Relaxed structures from a DFT study of interstitial H in amorphous In-Ga-Zn oxide (In:Ga:Zn = 10:1:1)

They can include metastable forms and reference structures, such as a clean host or a free molecule. Learned potentials proposed many of the starting structures, and made any amorphous part.

A periodic cell (Ga6HIn60O105Zn6, charge +1), relaxed in HSE06:
178
Lattice="13.3122 0 0 0 13.3122 0 0 0 13.3122" pbc="T T T"
In 12.053 8.844 0.213
O 2.961 0.699 0.544
In 2.242 2.746 0.454
Zn 7.159 5.904 0.517
O 9.966 8.172 0.691
Zn 4.751 10.848 0.747
In 10.025 3.654 0.809
O 9.095 5.556 0.813
In 7.978 8.852 0.933
O 5.778 9.197 0.883
O 1.201 11.688 0.851
In 7.467 12.486 0.911
O 6.413 4.04 0.968
O 3.635 4.17 1.063
O 3.358 8.066 1.082
O 6.206 0.924 1.154
O 11.016 1.719 1.158
In 2.648 6.111 1.151
Zn 12.958 1.955 1.29
In 12.438 12.211 1.255
Ga 7.319 2.461 1.385
In 1.933 9.687 1.405
O 11.812 4.682 1.558
O 8.094 10.683 1.709
O 12.429 7.46 1.762
O 12.022 10.303 1.802
In 10.643 6.536 1.917
O 3.484 11.001 2.142
O 7.113 7.287 2.232
O 0.278 0.337 2.292
O 1.193 2.863 2.321
In 2.273 12.813 2.375
O 8.862 2.885 2.505
In 5.023 7.972 2.454
In 5.252 4.31 2.751
O 8.225 13.208 2.785
O 1.452 5.92 2.866
In 9.957 1.097 3.017
O 4.204 6.142 2.976
O 11.157 12.686 3.064
O 6.385 2.528 3.226
In 13.107 4.21 3.213
O 5.873 11.91 3.192
In 5.637 0.631 3.361
O 1.442 9.101 3.364
O 3.544 0.726 3.488
In 0.114 7.55 3.51
O 9.667 6.322 3.707
Ga 7.854 6.51 3.707
In 7.895 11.293 3.691
In 11.393 10.538 3.762
O 11.793 2.423 3.943
Ga 2.773 5.374 4.149
In 2.344 2.377 4.211
O 3.829 3.833 4.161
O 6.913 4.985 4.161
O 4.684 8.908 4.24
In 4.327 10.934 4.191
In 12.695 0.359 4.281
O 9.509 10.016 4.308
O 12.464 5.888 4.441
O 2.325 11.676 4.44
In 7.943 3.094 4.558
O 1.241 4.103 4.785
O 12.347 8.912 4.809
O 9.209 1.388 5.039
O 12.801 11.622 4.984
O 1.123 0.96 5.099
In 1.03 10.125 5.18
O 7.511 7.298 5.329
O 7.129 10.43 5.395
O 5.959 0.833 5.496
In 10.649 5.718 5.469
O 2.629 6.334 5.703
O 9.448 4.026 5.817
In 8.621 8.941 5.872
In 2.729 13.181 5.879
H 5.668 13.287 5.86
In 11.107 2.56 5.961
In 4.115 7.976 5.991
O 4.532 11.854 6.142
O 11.68 0.544 6.21
In 0.559 5.456 6.215
O 3.234 1.854 6.257
In 6.748 5.612 6.349
O 6.932 3.429 6.511
O 2.579 9.342 6.476
In 9.317 0.042 6.636
O 10.152 7.405 6.644
O 11.946 4.398 6.696
In 5.162 2.348 6.835
O 5.015 6.395 6.932
O 0.286 7.365 6.916
In 11.955 8.569 6.91
O 10.306 11.595 7.072
In 12.389 11.976 7.088
O 0.134 10.138 7.198
In 6.541 10.739 7.335
Zn 2.228 2.855 7.644
Zn 3.385 5.451 7.596
O 5.041 9.227 7.607
O 2.146 12.392 7.746
O 7.6 12.638 7.661
O 9.885 1.731 7.789
O 8.178 9.466 7.846
In 3.573 10.849 7.78
In 8.652 3.438 7.918
O 1.213 4.465 7.894
O 4.082 3.72 8.044
O 7.985 5.504 8.073
In 1.475 8.499 8.19
In 9.778 6.463 8.644
O 5.444 1.443 8.701
O 11.298 9.379 8.725
O 2.822 6.86 8.825
In 9.666 10.595 8.8
In 12.496 4.518 8.859
O 11.813 6.544 8.941
O 5.387 11.687 9.005
O 12.656 12.83 9.022
Ga 6.424 13.274 8.964
O 10.265 4.334 9.147
O 2.298 1.876 9.328
In 11.199 1.088 9.35
O 12.676 2.504 9.446
In 4.492 8.082 9.426
O 2.924 9.698 9.398
In 1.454 13.214 9.495
O 6.342 7.172 9.725
O 7.832 3.212 9.848
In 4.228 2.678 9.998
In 6.89 5.201 10.013
O 10.27 12.384 10.094
O 0.666 8.101 10.162
O 9.496 7.701 10.294
In 11.843 8.119 10.366
O 8.288 10.557 10.412
O 7.308 0.115 10.572
O 5.031 4.591 10.592
In 7.561 8.619 10.561
O 0.375 4.782 10.659
Ga 9.654 3.765 10.835
In 1.791 6.327 10.771
O 10.018 1.856 10.901
In 0.953 2.672 10.899
O 1.001 11.368 10.859
O 5.558 9.332 11.019
In 4.831 11.263 11.047
In 12.215 11.668 10.976
Ga 8.629 12.233 11.029
O 3.742 13.037 11.2
Zn 7.461 1.965 11.328
O 3.272 7.719 11.324
O 0.885 0.628 11.364
O 8.485 5.181 11.371
In 1.846 9.462 11.358
O 11.666 9.792 11.648
O 5.561 2.253 11.83
O 2.955 3.133 11.785
O 10.867 4.139 12.24
O 11.716 6.924 12.212
In 9.59 6.721 12.272
In 2.02 12.524 12.416
O 7.676 7.766 12.513
O 3.348 10.568 12.489
In 4.861 4.214 12.622
In 4.813 8.111 12.641
In 10.272 0.902 12.706
In 12.762 5.029 12.706
O 11.84 12.819 12.698
In 4.826 0.626 12.825
O 8.918 12.639 12.775
O 1.418 5.826 12.853
O 5.806 12.019 12.918
O 0.277 2.976 13.006
O 0.817 9.021 13.135
O 8.474 2.266 13.158
O 5.317 6.209 13.229

A periodic cell (Ga6HIn60O105Zn6, charge +1), relaxed in r2SCAN:
178
Lattice="13.3122 0 0 0 13.3122 0 0 0 13.3122" pbc="T T T"
In 12.057 8.819 0.218
In 2.227 2.784 0.425
Zn 7.136 5.974 0.506
O 2.908 0.723 0.579
O 9.988 8.162 0.701
In 10.019 3.662 0.783
O 9.085 5.564 0.831
In 7.46 12.529 0.807
O 6.439 4.089 0.935
In 8.015 8.887 0.948
O 5.812 9.265 0.936
Zn 4.766 10.918 0.853
O 1.163 11.688 0.935
O 6.186 0.966 1.095
O 10.983 1.717 1.11
O 3.66 4.161 1.098
Zn 12.932 1.946 1.2
In 2.692 6.132 1.17
O 3.361 8.115 1.164
In 12.349 12.161 1.246
Ga 7.32 2.488 1.362
In 1.918 9.716 1.446
O 11.819 4.663 1.556
O 8.249 10.769 1.608
O 12.464 7.413 1.761
O 12.015 10.248 1.843
In 10.651 6.525 1.947
O 0.122 0.36 2.19
O 7.142 7.309 2.229
O 3.441 11.069 2.181
O 1.232 2.841 2.301
O 8.868 2.932 2.485
In 5.067 7.994 2.487
In 2.181 12.908 2.504
O 8.149 0.019 2.694
In 5.286 4.331 2.739
O 1.485 5.886 2.89
In 9.962 1.127 2.972
O 4.231 6.165 3.021
O 5.949 11.792 3.123
O 11.047 12.624 3.113
O 6.405 2.54 3.202
In 13.132 4.149 3.212
In 5.809 0.565 3.327
O 1.47 9.061 3.418
O 3.732 0.662 3.494
In 0.125 7.517 3.532
In 8.019 11.361 3.587
Ga 7.869 6.553 3.719
O 9.681 6.348 3.757
In 11.354 10.489 3.802
O 11.77 2.397 3.929
In 2.478 2.375 4.134
O 3.926 3.854 4.235
O 6.938 5.017 4.166
Ga 2.812 5.369 4.176
O 9.412 9.799 4.155
In 4.336 10.947 4.155
In 12.68 0.355 4.252
O 4.886 8.954 4.308
O 12.489 5.833 4.436
O 1.358 0.689 4.53
In 7.961 3.096 4.539
O 2.373 11.559 4.551
O 1.288 4.029 4.801
O 12.294 8.864 4.847
O 9.242 1.355 5.005
O 12.798 11.598 4.96
In 1.016 10.069 5.233
O 7.446 7.387 5.316
O 6.056 0.835 5.524
In 10.679 5.645 5.48
O 7.725 11.574 5.595
O 2.668 6.319 5.734
O 9.444 3.986 5.823
H 5.745 13.273 5.845
In 8.798 8.841 5.869
In 2.764 13.147 5.861
In 11.085 2.456 5.995
In 4.178 7.991 6.013
O 3.151 1.833 6.242
In 0.572 5.414 6.207
O 4.677 11.811 6.156
O 12.197 0.706 6.301
In 6.742 5.613 6.329
O 6.906 3.417 6.482
O 2.612 9.314 6.517
In 8.899 13.182 6.47
O 11.958 4.354 6.694
O 10.161 7.344 6.656
In 5.127 2.342 6.801
O 0.335 7.355 6.872
O 5.042 6.415 7.01
In 11.973 8.519 6.985
O 10.356 11.756 7.026
In 12.442 12.025 7.085
O 0.138 10.124 7.237
In 6.545 10.874 7.252
Zn 2.19 2.855 7.643
Zn 3.381 5.458 7.577
O 5.126 9.277 7.582
O 9.822 1.608 7.666
O 8.168 9.546 7.676
O 2.145 12.387 7.728
In 3.596 10.845 7.801
In 8.63 3.364 7.891
O 1.212 4.472 7.929
O 4.054 3.721 8.007
O 7.979 5.468 8.043
O 7.633 12.601 8.043
In 1.501 8.474 8.209
O 5.367 1.453 8.7
In 9.749 6.427 8.665
O 11.214 9.414 8.716
In 9.618 10.723 8.7
O 2.846 6.846 8.836
In 12.471 4.513 8.851
O 11.805 6.58 8.884
O 10.245 4.31 9.121
O 5.271 11.708 9.056
O 12.678 12.794 9.072
Ga 6.298 13.29 9.116
In 11.148 1.038 9.247
O 2.271 1.877 9.323
O 12.621 2.487 9.424
In 4.533 8.072 9.439
O 2.963 9.685 9.431
In 1.499 13.188 9.542
O 6.404 7.191 9.687
O 7.773 3.182 9.816
In 4.188 2.73 9.993
In 6.866 5.189 9.969
O 10.227 12.42 10.066
O 0.65 8.085 10.162
O 9.504 7.68 10.322
In 11.809 8.142 10.356
O 8.266 10.561 10.351
O 4.977 4.669 10.577
In 7.576 8.623 10.62
O 7.165 0.12 10.738
O 0.334 4.793 10.662
O 9.988 1.86 10.836
Ga 9.634 3.747 10.816
In 1.814 6.289 10.773
In 0.893 2.67 10.877
O 1.024 11.361 10.898
In 12.204 11.666 10.941
O 5.571 9.322 11.046
Ga 8.572 12.252 10.975
In 4.757 11.234 11.082
O 3.647 13.021 11.226
O 8.455 5.156 11.35
O 3.268 7.704 11.339
O 0.85 0.64 11.392
Zn 7.42 2.003 11.359
In 1.833 9.438 11.38
O 11.665 9.8 11.657
O 5.504 2.303 11.814
O 2.908 3.2 11.758
O 10.844 4.187 12.209
O 11.734 6.934 12.209
In 9.604 6.667 12.286
In 1.947 12.542 12.499
In 10.276 0.899 12.634
In 4.851 4.275 12.622
O 7.676 7.725 12.559
O 3.366 10.473 12.564
In 12.765 5.057 12.727
In 4.744 8.215 12.703
O 8.951 12.613 12.719
O 11.843 12.811 12.673
In 4.77 0.654 12.816
O 1.454 5.803 12.873
O 5.749 12.028 12.924
O 0.237 2.999 12.988
O 8.46 2.272 13.124
O 0.819 8.999 13.168
O 5.239 6.279 13.309

A periodic cell (Ga6HIn60O105Zn6, charge +1), relaxed in HSE06:
178
Lattice="13.3122 0 0 0 13.3122 0 0 0 13.3122" pbc="T T T"
In 12.057 8.822 0.218
In 2.222 2.816 0.415
Zn 7.137 5.979 0.505
O 2.891 0.764 0.563
O 9.989 8.167 0.714
In 10.018 3.658 0.783
O 9.095 5.562 0.811
In 7.477 12.533 0.806
Zn 4.792 10.891 0.879
O 1.19 11.705 0.909
O 6.423 4.085 0.95
In 8.012 8.875 0.959
O 5.805 9.223 0.955
O 6.193 0.958 1.109
O 10.984 1.715 1.105
O 3.64 4.202 1.067
Zn 12.933 1.963 1.219
In 2.645 6.134 1.164
O 3.344 8.087 1.192
In 12.371 12.174 1.253
Ga 7.321 2.486 1.365
In 1.935 9.723 1.436
O 11.813 4.662 1.562
O 8.183 10.752 1.629
O 12.445 7.43 1.77
O 11.994 10.273 1.823
In 10.649 6.52 1.931
O 0.156 0.356 2.199
O 7.15 7.295 2.239
O 3.441 11.075 2.186
O 1.211 2.866 2.291
O 8.87 2.922 2.483
In 5.065 7.97 2.495
In 2.197 12.915 2.48
O 8.184 0.005 2.669
In 5.285 4.326 2.745
O 1.485 5.917 2.897
In 9.969 1.128 2.975
O 4.25 6.152 3.028
O 11.078 12.646 3.103
O 6.41 2.537 3.207
In 13.127 4.168 3.216
O 5.931 11.825 3.158
In 5.77 0.583 3.326
O 3.7 0.7 3.444
O 1.424 9.102 3.402
In 0.114 7.536 3.525
In 8.009 11.385 3.593
O 9.695 6.329 3.742
Ga 7.883 6.522 3.714
In 11.363 10.496 3.786
O 11.771 2.389 3.932
In 2.451 2.378 4.139
O 3.893 3.847 4.189
O 6.949 4.998 4.179
Ga 2.811 5.378 4.168
O 9.425 9.85 4.194
In 4.332 10.948 4.166
In 12.69 0.357 4.252
O 4.854 8.952 4.3
O 12.498 5.848 4.442
In 7.96 3.08 4.548
O 1.349 0.709 4.579
O 2.385 11.582 4.561
O 1.279 4.045 4.788
O 12.289 8.87 4.84
O 9.233 1.348 5.008
O 12.79 11.597 4.952
In 1.023 10.095 5.229
O 7.487 7.361 5.311
O 5.995 0.855 5.511
In 10.686 5.631 5.47
O 7.707 11.639 5.579
O 2.664 6.319 5.729
O 9.446 3.979 5.817
H 5.732 13.286 5.84
In 8.83 8.807 5.857
In 2.758 13.155 5.882
In 11.079 2.449 5.987
In 4.176 8.004 6.021
O 3.168 1.833 6.246
In 0.576 5.418 6.203
O 4.674 11.799 6.168
O 12.17 0.694 6.286
In 6.767 5.604 6.331
O 6.912 3.408 6.502
O 2.609 9.316 6.521
In 8.897 13.186 6.487
O 11.956 4.344 6.676
O 10.19 7.326 6.651
In 5.132 2.336 6.838
O 5.055 6.409 6.947
O 0.328 7.345 6.904
In 11.989 8.527 6.96
O 10.34 11.772 7.061
In 12.411 12.023 7.069
O 0.131 10.14 7.212
In 6.549 10.887 7.222
Zn 3.406 5.467 7.567
O 5.132 9.288 7.584
O 8.181 9.579 7.616
O 9.827 1.611 7.671
Zn 2.198 2.853 7.656
O 2.177 12.391 7.747
In 3.61 10.842 7.819
In 8.64 3.363 7.9
O 1.194 4.461 7.91
O 4.051 3.72 8.02
O 7.995 5.464 8.045
O 7.583 12.618 8.019
In 1.514 8.465 8.206
O 5.367 1.458 8.733
In 9.768 6.41 8.671
O 11.212 9.377 8.691
In 9.63 10.688 8.701
In 12.477 4.497 8.834
O 2.86 6.85 8.831
O 11.805 6.545 8.921
O 10.253 4.293 9.115
O 5.249 11.705 9.101
O 12.668 12.782 9.061
Ga 6.277 13.276 9.133
In 11.154 1.037 9.249
O 2.277 1.866 9.333
O 12.628 2.482 9.414
O 2.952 9.671 9.425
In 4.529 8.075 9.459
In 1.462 13.193 9.517
O 6.4 7.187 9.678
O 7.808 3.187 9.835
In 4.186 2.738 10.007
In 6.899 5.2 9.978
O 10.24 12.397 10.069
O 0.652 8.097 10.157
O 9.497 7.682 10.301
In 11.813 8.131 10.347
O 8.276 10.546 10.335
O 5.037 4.633 10.586
O 0.34 4.791 10.648
In 7.569 8.613 10.623
O 7.183 0.11 10.73
O 10.024 1.846 10.847
Ga 9.649 3.735 10.813
In 1.785 6.304 10.772
In 0.898 2.681 10.865
O 1.027 11.374 10.92
O 5.575 9.302 11.046
In 12.202 11.662 10.952
Ga 8.583 12.237 10.966
In 4.764 11.211 11.121
O 8.496 5.173 11.328
O 3.249 7.682 11.331
O 3.64 12.969 11.308
O 0.823 0.654 11.352
Zn 7.396 1.997 11.361
In 1.83 9.444 11.383
O 11.687 9.786 11.642
O 2.899 3.224 11.742
O 5.48 2.284 11.842
O 10.853 4.155 12.218
O 11.721 6.93 12.207
In 9.604 6.689 12.279
In 1.899 12.612 12.491
In 10.278 0.891 12.641
In 4.856 4.29 12.622
O 7.715 7.749 12.555
O 3.435 10.331 12.579
In 12.751 5.042 12.705
In 4.69 8.234 12.713
O 8.95 12.612 12.711
O 11.844 12.799 12.684
In 4.766 0.641 12.849
O 1.411 5.821 12.87
O 0.248 2.997 12.978
O 5.754 12.025 12.953
O 8.457 2.273 13.126
O 0.816 9.027 13.173
O 5.267 6.295 13.258

A periodic cell (Ga6HIn60O105Zn6, charge +1), relaxed in r2SCAN:
178
Lattice="13.3122 0 0 0 13.3122 0 0 0 13.3122" pbc="T T T"
O 5.21 6.309 0.002
In 12.064 8.815 0.218
In 2.235 2.753 0.41
Zn 7.127 5.987 0.486
O 2.945 0.704 0.623
O 9.993 8.164 0.708
In 10.003 3.669 0.81
O 9.091 5.574 0.844
In 7.562 12.6 0.778
O 6.447 4.109 0.9
In 8.019 8.864 0.965
O 5.822 9.247 0.984
O 1.17 11.685 0.956
O 6.25 0.942 1.086
O 11.004 1.719 1.087
O 3.663 4.146 1.064
Zn 12.939 2.01 1.248
In 2.692 6.114 1.174
O 3.35 8.107 1.18
Zn 5.072 11.026 1.195
In 12.372 12.218 1.182
Ga 7.313 2.5 1.361
In 1.942 9.714 1.435
O 11.832 4.665 1.553
O 8.232 10.777 1.555
O 12.461 7.437 1.783
O 11.964 10.31 1.754
In 10.656 6.53 1.96
O 0.155 0.386 2.16
O 7.141 7.269 2.237
O 3.452 11.066 2.175
O 1.261 2.862 2.296
O 8.853 2.906 2.477
In 5.07 7.956 2.505
In 2.213 12.905 2.54
In 5.29 4.326 2.725
O 8.146 13.296 2.75
O 1.477 5.879 2.9
In 9.966 1.14 2.95
O 4.208 6.142 3.011
O 11.074 12.654 3.033
O 6.362 2.534 3.117
O 5.919 11.731 3.071
In 13.148 4.157 3.228
O 1.447 9.074 3.405
In 5.92 0.527 3.511
In 8.012 11.3 3.547
O 3.821 0.578 3.626
In 0.125 7.513 3.558
Ga 7.86 6.465 3.714
In 11.353 10.512 3.734
O 9.677 6.335 3.758
O 11.812 2.416 3.903
In 2.515 2.362 4.148
O 9.424 9.779 4.106
In 12.699 0.383 4.226
O 3.926 3.848 4.22
O 6.911 4.959 4.193
Ga 2.799 5.349 4.188
In 4.3 10.911 4.182
O 4.856 8.92 4.323
O 1.395 0.679 4.491
O 12.483 5.826 4.453
O 2.338 11.545 4.538
In 7.801 2.934 4.669
O 1.299 4.011 4.818
O 12.28 8.895 4.824
O 12.76 11.627 4.922
O 9.354 1.346 4.976
In 0.969 10.084 5.226
O 7.431 7.369 5.281
O 6.574 1.121 5.5
In 10.651 5.614 5.478
O 7.663 11.493 5.544
O 9.397 3.959 5.817
O 2.655 6.286 5.756
In 8.773 8.835 5.823
In 2.82 13.124 5.836
In 11.052 2.436 5.968
In 4.124 7.968 6.031
O 3.222 1.798 6.248
In 0.563 5.386 6.231
O 4.634 11.742 6.161
O 12.273 0.756 6.299
In 6.729 5.652 6.356
In 8.648 13.251 6.375
O 2.557 9.299 6.508
O 6.866 3.541 6.628
O 10.151 7.355 6.625
O 11.931 4.341 6.701
In 5.222 2.244 6.807
O 0.297 7.353 6.838
In 11.94 8.544 6.975
O 10.258 11.887 6.979
In 12.351 12.059 7.035
O 5.015 6.42 7.054
O 0.075 10.163 7.22
In 6.469 10.849 7.195
O 9.772 1.634 7.649
Zn 2.219 2.797 7.647
Zn 3.406 5.403 7.627
O 5.07 9.249 7.601
O 8.114 9.528 7.627
O 2.146 12.391 7.708
In 3.551 10.823 7.817
In 8.639 3.418 7.903
O 1.188 4.396 7.941
O 4.046 3.642 8.027
O 7.6 12.52 8.048
O 7.987 5.534 8.072
In 1.47 8.431 8.19
In 9.744 6.473 8.65
In 9.52 10.785 8.6
O 5.381 1.401 8.731
O 11.147 9.47 8.702
In 12.435 4.508 8.849
O 11.798 6.61 8.857
O 2.811 6.807 8.851
O 10.242 4.347 9.148
O 5.226 11.669 9.099
O 12.658 12.819 9.069
Ga 6.283 13.219 9.142
In 11.097 1.053 9.194
O 2.22 1.801 9.357
O 2.884 9.644 9.403
O 12.593 2.481 9.495
In 4.502 8.062 9.455
In 1.458 13.144 9.52
O 6.381 7.204 9.707
O 7.772 3.207 9.83
In 4.205 2.696 10.002
In 6.864 5.209 9.974
O 10.21 12.424 10.027
O 0.604 8.101 10.151
O 9.5 7.686 10.338
In 11.763 8.155 10.339
O 8.26 10.559 10.34
O 4.975 4.662 10.57
In 7.563 8.627 10.635
O 0.295 4.839 10.655
O 7.167 0.087 10.764
O 9.955 1.87 10.794
In 0.916 2.768 10.842
Ga 9.608 3.764 10.829
In 1.786 6.318 10.792
In 12.121 11.602 10.84
O 0.998 11.449 10.886
Ga 8.591 12.235 10.982
O 5.558 9.318 11.079
In 4.814 11.246 11.16
Zn 7.411 2.001 11.344
O 3.25 7.72 11.343
In 1.799 9.455 11.335
O 3.688 13.049 11.269
O 8.433 5.166 11.384
O 0.913 0.695 11.557
O 2.885 3.189 11.724
O 11.642 9.799 11.658
O 5.497 2.303 11.82
H 0.016 0.46 11.915
O 10.833 4.161 12.224
O 11.729 6.939 12.207
In 9.602 6.671 12.299
O 3.3 10.49 12.502
O 11.996 12.948 12.533
In 10.302 0.965 12.593
In 4.868 4.299 12.614
O 7.676 7.721 12.569
In 2.104 12.403 12.554
In 12.746 5.058 12.744
In 4.697 8.264 12.738
O 9.073 12.599 12.709
In 4.817 0.655 12.87
O 1.438 5.806 12.88
O 0.241 2.999 12.968
O 5.784 12.004 12.987
O 8.463 2.256 13.106
O 0.814 9.03 13.145

A periodic cell (Ga6HIn60O105Zn6, charge +1), relaxed in HSE06:
178
Lattice="13.3122 0 0 0 13.3122 0 0 0 13.3122" pbc="T T T"
In 12.059 8.823 0.219
In 2.237 2.76 0.404
Zn 7.137 5.979 0.494
O 2.942 0.722 0.613
O 9.985 8.17 0.72
In 10.012 3.664 0.805
O 9.105 5.572 0.821
In 7.568 12.598 0.777
O 6.436 4.103 0.905
O 3.643 4.174 1.032
In 8.012 8.854 0.982
O 5.807 9.215 0.995
O 1.187 11.698 0.953
O 6.262 0.937 1.082
O 11.005 1.713 1.083
In 2.656 6.112 1.169
O 3.341 8.086 1.176
Zn 5.102 11.013 1.23
In 12.393 12.231 1.192
Zn 12.939 2.013 1.251
Ga 7.322 2.498 1.356
In 1.954 9.72 1.427
O 11.832 4.669 1.555
O 8.166 10.761 1.582
O 11.933 10.337 1.739
O 12.432 7.459 1.793
In 10.65 6.524 1.945
O 0.176 0.384 2.172
O 3.455 11.059 2.179
O 1.244 2.877 2.287
O 7.141 7.257 2.251
O 8.864 2.901 2.457
In 5.059 7.939 2.507
In 2.222 12.909 2.526
In 5.284 4.315 2.721
O 8.169 13.296 2.72
O 1.474 5.904 2.901
In 9.964 1.15 2.96
O 4.215 6.129 2.998
O 11.09 12.678 3.039
O 6.373 2.538 3.098
O 5.905 11.764 3.099
In 13.141 4.167 3.227
O 1.41 9.098 3.389
In 5.88 0.554 3.509
In 0.114 7.523 3.545
O 3.787 0.603 3.587
In 8.011 11.34 3.559
O 9.681 6.313 3.744
Ga 7.862 6.429 3.713
In 11.362 10.52 3.725
O 11.803 2.411 3.91
In 12.701 0.383 4.224
In 2.487 2.362 4.154
O 3.893 3.84 4.174
O 6.904 4.94 4.213
Ga 2.795 5.354 4.177
O 9.433 9.836 4.152
In 4.295 10.913 4.186
O 4.827 8.918 4.312
O 1.383 0.687 4.526
O 12.487 5.834 4.455
O 2.346 11.558 4.544
In 7.762 2.913 4.701
O 1.288 4.025 4.801
O 12.28 8.896 4.816
O 12.757 11.622 4.913
O 9.319 1.339 4.989
In 0.977 10.099 5.219
O 7.467 7.339 5.282
O 6.483 1.195 5.466
In 10.651 5.591 5.467
O 7.649 11.599 5.528
O 2.657 6.286 5.747
O 9.388 3.949 5.818
In 8.814 8.784 5.808
In 2.81 13.128 5.849
In 11.038 2.432 5.961
In 4.128 7.981 6.036
O 3.22 1.796 6.249
In 0.56 5.385 6.222
O 4.625 11.734 6.16
O 12.232 0.737 6.28
In 6.75 5.648 6.371
In 8.715 13.236 6.418
O 2.555 9.294 6.512
O 10.183 7.329 6.623
O 6.868 3.547 6.673
O 11.924 4.33 6.686
In 5.207 2.258 6.832
O 0.295 7.338 6.874
In 11.962 8.543 6.947
O 5.027 6.423 7.01
O 10.268 11.873 7.024
In 12.346 12.057 7.024
O 0.068 10.175 7.192
In 6.483 10.876 7.158
Zn 3.426 5.415 7.62
O 5.085 9.267 7.597
O 8.134 9.569 7.552
O 9.785 1.633 7.66
Zn 2.213 2.791 7.665
O 2.172 12.389 7.721
In 3.567 10.82 7.827
In 8.649 3.418 7.916
O 1.165 4.389 7.919
O 4.028 3.643 8.042
O 7.564 12.544 8.029
O 8.004 5.543 8.087
In 1.49 8.413 8.189
In 9.544 10.732 8.611
O 5.373 1.411 8.748
In 9.768 6.454 8.668
O 11.149 9.412 8.674
In 12.448 4.491 8.84
O 11.802 6.57 8.902
O 2.829 6.809 8.862
O 10.254 4.325 9.14
O 5.21 11.671 9.129
O 12.652 12.816 9.062
Ga 6.262 13.216 9.146
In 11.108 1.054 9.205
O 2.212 1.784 9.369
O 2.883 9.63 9.392
O 12.605 2.476 9.496
In 4.5 8.079 9.471
In 1.435 13.142 9.506
O 6.369 7.21 9.721
O 7.809 3.215 9.851
In 4.204 2.699 10.015
In 6.892 5.222 9.987
O 10.223 12.395 10.029
O 0.613 8.106 10.147
O 9.494 7.696 10.324
In 11.774 8.142 10.335
O 8.264 10.545 10.32
O 5.028 4.631 10.578
O 0.315 4.831 10.648
In 7.555 8.625 10.646
O 7.179 0.08 10.748
O 9.993 1.855 10.805
In 0.92 2.762 10.846
Ga 9.626 3.752 10.827
In 1.773 6.332 10.797
O 0.995 11.456 10.879
In 12.125 11.611 10.862
Ga 8.596 12.226 10.963
O 5.551 9.316 11.1
In 4.816 11.244 11.186
Zn 7.395 1.994 11.343
O 3.238 7.724 11.348
In 1.792 9.46 11.335
O 3.705 13.041 11.306
O 8.477 5.19 11.358
O 0.904 0.685 11.555
O 11.667 9.789 11.639
O 2.883 3.194 11.712
O 5.484 2.29 11.838
H 0.015 0.454 11.916
O 10.847 4.135 12.229
O 11.717 6.939 12.211
In 9.601 6.698 12.293
O 3.279 10.492 12.487
In 2.107 12.406 12.545
O 11.989 12.939 12.55
In 10.292 0.954 12.604
In 4.877 4.298 12.613
O 7.7 7.749 12.57
In 12.739 5.047 12.722
In 4.69 8.244 12.742
O 9.057 12.596 12.696
In 4.818 0.649 12.891
O 1.406 5.831 12.876
O 0.259 3 12.962
O 5.783 11.998 13.009
O 8.467 2.261 13.096
O 0.805 9.061 13.15
O 5.247 6.305 13.271
